Relaxed structures from a DFT study of these cases:
- the reaction NH2* + aniline → NHPh* + NH3 on amorphous Si3N4 with 4.3 NH2 and 4.3 NH per nm²
- the reaction aniline → NHPh* + H* (by N-H scission, opening one of the surface's Si-N bonds) on amorphous Si3N4 with 4.3 NH2 and 4.3 NH per nm²
- aniline adsorbed on amorphous Si3N4 with 4.3 NH2 and 4.3 NH per nm²

They can include metastable forms and reference structures, such as a clean host or a free molecule. Learned potentials proposed many of the starting structures, and made any amorphous part.

A slab (C6H35N47Si31), relaxed in r2SCAN+rVV10 with the first 39 atoms held:
119
Lattice="10.7284 0 0 0.5929 10.8538 0 0 0 30" pbc="T T F"
H 2.188 4.547 6
H 5.754 2.33 6.18
H 10.494 4.26 6.169
H 3.997 7.335 6.398
H 6.981 8.052 6.418
H 3.483 2.948 6.589
H 6.258 10.457 6.727
H 5.228 4.858 6.786
Si 1.007 4.578 6.898
H 1.956 8.568 7.009
H 10.335 1.802 7.178
N 3.734 6.919 7.282
Si 5.192 1.868 7.478
N 3.711 2.662 7.536
N 8.811 6.255 7.483
H 2.967 10.382 7.474
N 5.474 0.144 7.553
H 8.732 0.884 7.606
H 11.187 8.916 7.608
N 0.959 6.191 7.706
Si 7.428 7.49 7.714
N 8.138 0.096 7.828
Si 4.791 5.75 7.882
Si 2.231 7.385 7.867
N 10.335 8.554 8.019
N 1.193 3.546 8.276
Si 10.277 6.88 8.401
N 3.258 10.443 8.433
Si 10.619 2.415 8.501
N 6.178 6.616 8.522
Si 6.696 0.455 8.708
N 6.376 2.136 8.84
Si 2.89 3.427 8.774
Si 9.291 9.658 8.783
Si 8.696 4.95 8.914
N 7.897 8.588 8.904
N 9.094 3.269 8.985
N 3.942 4.813 9.137
N 2.371 7.853 9.543
Si 2.254 0.796 9.613
N 0.533 1.141 9.566
Si 3.472 9.264 9.64
Si 7.495 3.031 9.846
N 9.791 5.975 9.784
N 7.279 4.751 9.904
N 3.078 2.258 9.99
N 4.974 8.644 9.993
Si 6.624 8.932 10.008
Si 6.405 6.204 10.217
N 7.105 10.532 10.338
N 9.653 10.513 10.309
Si 3.925 5.074 10.827
N 3.391 10.563 10.817
Si 10.528 0.264 10.906
Si 2.002 7.066 11.113
N 6.942 7.64 11.143
N 4.995 6.276 11.226
N 2.309 5.333 11.295
Si 10.043 5.751 11.438
N 7.784 2.461 11.465
Si 8.433 10.298 11.492
Si 3.65 2.436 11.616
N 4.645 3.771 11.603
Si 4.781 7.947 11.63
N 0.953 9.674 11.628
N 10.508 4.11 11.78
N 0.409 7.036 11.752
N 3.076 8.013 12.144
N 4.72 1.243 12.23
N 10.474 1.352 12.282
Si 9.433 2.769 12.274
N 8.962 8.818 12.331
Si 4.327 10.701 12.285
Si 1.426 4.232 12.365
Si 10.637 8.544 12.409
Si 6.433 1.746 12.533
H 5.084 3.987 12.496
N 8.763 6.045 12.539
N 2.21 2.691 12.562
Si 7.888 7.489 12.565
N 5.22 9.281 12.699
N 7.283 0.292 12.852
Si 2.132 9.344 12.852
H 6.181 9.57 12.857
H 8.418 5.25 13.066
Si 1.265 1.393 13.257
N 2.905 10.817 13.34
N 6.215 2.836 13.827
H 8.105 10.84 13.787
N 9.068 3.236 13.905
N 0.848 8.758 13.878
N 1.289 4.821 14
N 6.958 7.4 13.991
H 0.89 5.751 14.072
H 7.029 3.337 14.161
H 6.167 7.979 14.219
H 9.826 3.778 14.307
H 2.157 4.808 14.522
H 5.632 2.52 14.591
H 8.804 2.504 14.556
H 0.977 8.052 14.589
H 7.299 6.868 14.775
N 0.878 1.688 14.919
H 0.725 2.664 15.146
H 10.024 9.909 15.227
H 1.621 1.336 15.512
H 7.668 9.402 15.514
H 10.094 0.525 15.678
N 9.959 10.691 15.864
C 7.563 10.377 15.982
H 5.434 10.239 16.124
C 8.123 0.297 16.207
C 6.307 10.851 16.33
C 7.961 1.552 16.825
C 5.564 1.243 16.934
H 8.841 2.149 17.04
H 4.584 1.602 17.223
C 6.702 2.007 17.183
H 6.608 2.973 17.666

A slab (H28N46Si31), relaxed in r2SCAN+rVV10 with the first 39 atoms held:
105
Lattice="10.7284 0 0 0.5929 10.8538 0 0 0 30" pbc="T T F"
H 2.188 4.547 6
H 5.754 2.33 6.18
H 10.494 4.26 6.169
H 3.997 7.335 6.398
H 6.981 8.052 6.418
H 3.483 2.948 6.589
H 6.258 10.457 6.727
H 5.228 4.858 6.786
Si 1.007 4.578 6.898
H 1.956 8.568 7.009
H 10.335 1.802 7.178
N 3.734 6.919 7.282
Si 5.192 1.868 7.478
N 3.711 2.662 7.536
N 8.811 6.255 7.483
H 2.967 10.382 7.474
N 5.474 0.144 7.553
H 8.732 0.884 7.606
H 11.187 8.916 7.608
N 0.959 6.191 7.706
Si 7.428 7.49 7.714
N 8.138 0.096 7.828
Si 4.791 5.75 7.882
Si 2.231 7.385 7.867
N 10.335 8.554 8.019
N 1.193 3.546 8.276
Si 10.277 6.88 8.401
N 3.258 10.443 8.433
Si 10.619 2.415 8.501
N 6.178 6.616 8.522
Si 6.696 0.455 8.708
N 6.376 2.136 8.84
Si 2.89 3.427 8.774
Si 9.291 9.658 8.783
Si 8.696 4.95 8.914
N 7.897 8.588 8.904
N 9.094 3.269 8.985
N 3.942 4.813 9.137
N 2.371 7.853 9.543
Si 2.256 0.797 9.612
N 0.536 1.14 9.561
Si 3.472 9.264 9.64
Si 7.495 3.031 9.846
N 9.789 5.978 9.785
N 7.28 4.75 9.906
N 3.077 2.261 9.995
N 4.974 8.642 9.99
Si 6.623 8.932 10.008
Si 6.404 6.203 10.217
N 7.104 10.533 10.342
N 9.654 10.517 10.303
Si 3.923 5.075 10.826
N 3.396 10.567 10.814
Si 10.532 0.261 10.9
Si 2.002 7.067 11.113
N 6.936 7.641 11.147
N 4.995 6.274 11.225
N 2.307 5.333 11.292
Si 10.042 5.755 11.439
N 7.783 2.457 11.467
Si 8.437 10.293 11.486
Si 3.644 2.439 11.623
N 4.641 3.773 11.607
Si 4.783 7.947 11.63
N 0.96 9.67 11.617
N 10.507 4.113 11.775
N 0.411 7.035 11.757
N 3.079 8.013 12.142
N 4.72 1.247 12.239
N 10.472 1.352 12.269
Si 9.439 2.767 12.266
N 8.969 8.815 12.31
Si 4.325 10.701 12.285
Si 1.424 4.234 12.365
Si 10.642 8.549 12.412
Si 6.436 1.736 12.534
H 5.095 4.005 12.485
N 8.761 6.047 12.538
N 2.204 2.691 12.572
Si 7.891 7.497 12.565
N 5.222 9.285 12.693
H 6.185 9.578 12.835
N 7.268 0.267 12.861
Si 2.134 9.346 12.851
H 8.395 5.257 13.055
Si 1.255 1.388 13.269
N 2.907 10.818 13.338
H 7.645 0.026 13.765
N 6.242 2.808 13.845
N 9.081 3.216 13.91
N 0.851 8.773 13.872
N 1.291 4.835 13.996
N 6.968 7.415 13.998
H 0.94 5.784 14.056
H 7.044 3.311 14.201
H 6.222 8.05 14.234
H 9.829 3.801 14.271
H 8.977 2.433 14.547
H 5.514 2.638 14.52
H 2.152 4.782 14.527
H 0.95 8.105 14.621
H 7.394 7.004 14.812
N 0.822 1.66 14.907
H 0.716 2.62 15.205
H 1.409 1.157 15.557
